Relaxed structures from a DFT study of these cases:
- the reaction Hacac → acac* + H* (by O-H scission, opening one of the surface's Si-O bonds; Hacac = acetylacetone (enol)) on amorphous SiO2 with 4.1 OH per nm²
- the reaction OH* + Hacac → acac* + H2O (Hacac = acetylacetone (enol)) on amorphous SiO2 with 4.1 OH per nm²
- acetylacetone (enol) adsorbed on amorphous SiO2 with 4.1 OH per nm²

They can include metastable forms and reference structures, such as a clean host or a free molecule. Learned potentials proposed many of the starting structures, and made any amorphous part.

A slab (C5H18O61Si29), relaxed in r2SCAN+rVV10 with the first 34 atoms held:
113
Lattice="12.0481 0 0 -0.1842 12.0409 0 0 0 32.5" pbc="T T F"
H 6.495 8.504 6
H 1.397 2.37 6.221
H 5.891 4.253 6.189
H 11.44 11.547 6.236
O 0.269 11.591 6.618
O 0.771 2.226 6.933
O 8.161 3.645 7.092
H 10.633 4.226 7.212
Si 6.606 3.958 7.436
Si 6.571 8.685 7.449
Si 0.771 0.764 7.654
O 7.192 10.182 7.744
H 2.94 4.14 7.884
Si 9.444 3.98 8.027
O 5.941 2.668 8.148
O 7.549 7.546 8.092
O 5.076 8.57 8.086
O 2.237 0.405 8.21
O 6.488 5.182 8.481
O 9.145 0.083 8.704
O 11.695 0.874 8.784
O 9.067 5.368 8.81
O 3.884 10.753 8.875
O 9.703 2.679 8.951
Si 7.654 6.183 8.968
Si 7.948 10.878 9.001
Si 3.326 0.06 9.347
Si 10.2 1.178 9.301
Si 4.285 9.267 9.312
O 8.806 9.659 9.647
O 2.968 8.441 9.835
O 6.863 11.426 10.101
O 5.329 9.28 10.562
O 2.308 11.819 10.685
Si 3.006 4.301 9.338
O 2.973 5.894 9.502
O 4.471 1.169 9.664
Si 5.367 2.522 9.673
O 4.384 3.757 9.982
O 1.806 3.59 10.167
O 7.326 6.41 10.541
Si 2.83 7.035 10.607
O 6.53 2.648 10.818
O 10.375 1.094 10.896
Si 9.212 9.471 11.206
O 1.406 6.807 11.366
O 10.722 9.952 11.43
O 11.747 3.278 11.59
O 4.121 7.052 11.604
Si 1.313 3.316 11.689
O 9.007 7.959 11.715
Si 7.134 11.502 11.704
O 9.079 3.19 11.756
Si 10.474 2.346 11.927
Si 4.962 8.418 11.917
O 8.002 0.877 11.98
Si 7.646 2.445 11.987
Si 7.655 7.094 11.96
Si 2.021 0.297 12.137
O 8.203 10.369 12.093
O 1.974 1.925 12.225
O 0.343 11.795 12.335
O 6.414 8.014 12.479
O 1.722 4.57 12.668
Si 11.486 10.533 12.729
Si 1.206 6.107 12.83
O 5.907 11.385 12.758
O 4.003 9.295 12.87
O 7.917 6.088 13.202
O 0.368 9.299 13.215
O 2.781 11.654 13.264
O 10.722 1.769 13.402
O 7.228 2.744 13.525
O 11.759 6.083 13.504
O 1.993 7.161 13.802
O 10.405 11.105 13.799
Si 3.399 10.326 13.962
Si 1.22 8.504 14.341
Si 10.385 0.567 14.439
Si 5.974 11.362 14.409
O 8.794 0.763 14.732
Si 8.174 6.614 14.724
O 9.694 7.199 14.744
H 8.053 10.657 14.746
Si 7.545 1.815 14.848
Si 11.209 6.704 14.911
O 2.317 9.543 14.889
O 7.153 10.349 14.909
O 4.591 10.755 14.948
O 6.287 0.805 15.01
H 7.129 8.636 15.089
O 7.145 7.685 15.316
O 0.113 7.94 15.389
O 11.319 0.595 15.727
O 8.043 5.353 15.764
H 7.906 3.693 15.94
H 11.491 1.491 16.145
O 7.735 2.75 16.133
O 11.261 5.565 16.091
H 7.517 5.599 16.532
O 11.572 2.943 16.679
H 9.767 7.526 17.296
C 10.832 5.664 17.36
C 10.921 3.199 17.695
H 11.435 7.655 17.818
C 10.542 7.03 17.887
C 10.665 4.557 18.121
H 10.82 1.153 18.336
H 9.271 2.007 18.259
C 10.327 2.101 18.535
H 10.218 6.981 18.923
H 10.266 4.705 19.116
H 10.37 2.342 19.597

A slab (C5H18O61Si29), relaxed in r2SCAN+rVV10 with the first 34 atoms held:
113
Lattice="12.0481 0 0 -0.1842 12.0409 0 0 0 32.5" pbc="T T F"
H 6.495 8.504 6
H 1.397 2.37 6.221
H 5.891 4.253 6.189
H 11.44 11.547 6.236
O 0.269 11.59 6.618
O 0.771 2.226 6.933
O 8.161 3.645 7.092
H 10.634 4.226 7.212
Si 6.606 3.958 7.436
Si 6.571 8.685 7.449
Si 0.771 0.764 7.654
O 7.192 10.182 7.744
H 2.94 4.14 7.884
Si 9.444 3.98 8.027
O 5.941 2.668 8.148
O 7.549 7.546 8.092
O 5.076 8.57 8.086
O 2.237 0.405 8.21
O 6.488 5.182 8.481
O 9.145 0.083 8.704
O 11.695 0.874 8.784
O 9.067 5.368 8.81
O 3.884 10.753 8.875
O 9.703 2.679 8.951
Si 7.654 6.183 8.968
Si 7.948 10.878 9.001
Si 3.326 0.06 9.347
Si 10.2 1.178 9.301
Si 4.285 9.267 9.312
O 8.806 9.659 9.647
O 2.968 8.441 9.835
O 6.863 11.426 10.101
O 5.329 9.28 10.562
O 2.308 11.819 10.685
Si 3.006 4.293 9.327
O 3.002 5.89 9.461
O 4.472 1.164 9.661
Si 5.361 2.518 9.67
O 4.376 3.748 9.987
O 1.792 3.588 10.136
O 7.35 6.425 10.546
Si 2.845 7.02 10.57
O 6.515 2.639 10.82
O 10.354 1.102 10.9
Si 9.19 9.5 11.22
O 1.399 6.796 11.28
O 10.668 10.046 11.49
O 11.751 3.271 11.575
O 4.127 7.028 11.579
O 9.045 3.205 11.712
Si 1.319 3.301 11.664
O 9.018 7.986 11.736
Si 7.096 11.504 11.707
Si 10.447 2.379 11.902
Si 4.96 8.398 11.909
O 7.959 0.876 12.027
Si 7.626 2.452 11.992
Si 7.678 7.1 11.975
Si 2.008 0.289 12.135
O 8.154 10.366 12.102
O 2.005 1.918 12.183
O 0.318 11.832 12.357
O 6.403 7.982 12.494
O 1.76 4.571 12.61
Si 1.184 6.091 12.729
O 5.835 11.361 12.718
Si 11.424 10.613 12.8
O 3.974 9.246 12.864
O 7.997 6.096 13.198
O 11.72 6.039 13.338
O 0.243 9.341 13.306
O 2.736 11.603 13.267
O 10.629 1.855 13.399
O 7.212 2.789 13.524
O 1.924 7.153 13.729
O 10.393 11.236 13.897
Si 3.344 10.262 13.958
Si 1.118 8.451 14.335
Si 5.904 11.361 14.37
Si 10.322 0.712 14.493
H 3.533 1.925 14.617
H 3.991 3.641 14.665
O 8.733 0.838 14.822
Si 8.208 6.465 14.775
O 6.192 0.823 14.923
Si 7.443 1.857 14.865
Si 11.365 6.345 14.91
H 7.464 8.736 14.93
O 2.256 9.465 14.877
O 7.141 10.433 14.883
O 4.543 10.716 14.929
H 7.982 10.908 14.921
O 1.155 2.664 15.04
O 9.789 6.362 15.101
C 3.523 2.825 15.226
O 0.033 7.762 15.343
O 7.583 7.837 15.285
C 2.114 3.213 15.578
H 11.903 1.648 15.685
O 7.442 5.346 15.698
O 11.228 0.949 15.792
O -0.078 5.151 15.849
H 7.52 3.737 16.033
H 4.128 2.672 16.122
O 7.489 2.768 16.171
H 6.744 5.739 16.229
C 1.97 4.252 16.594
C 0.947 5.123 16.73
H 2.787 4.358 17.298
H 0.811 7.11 17.517
C 0.843 6.078 17.867
H 11.952 5.891 18.396
H 1.671 5.957 18.56
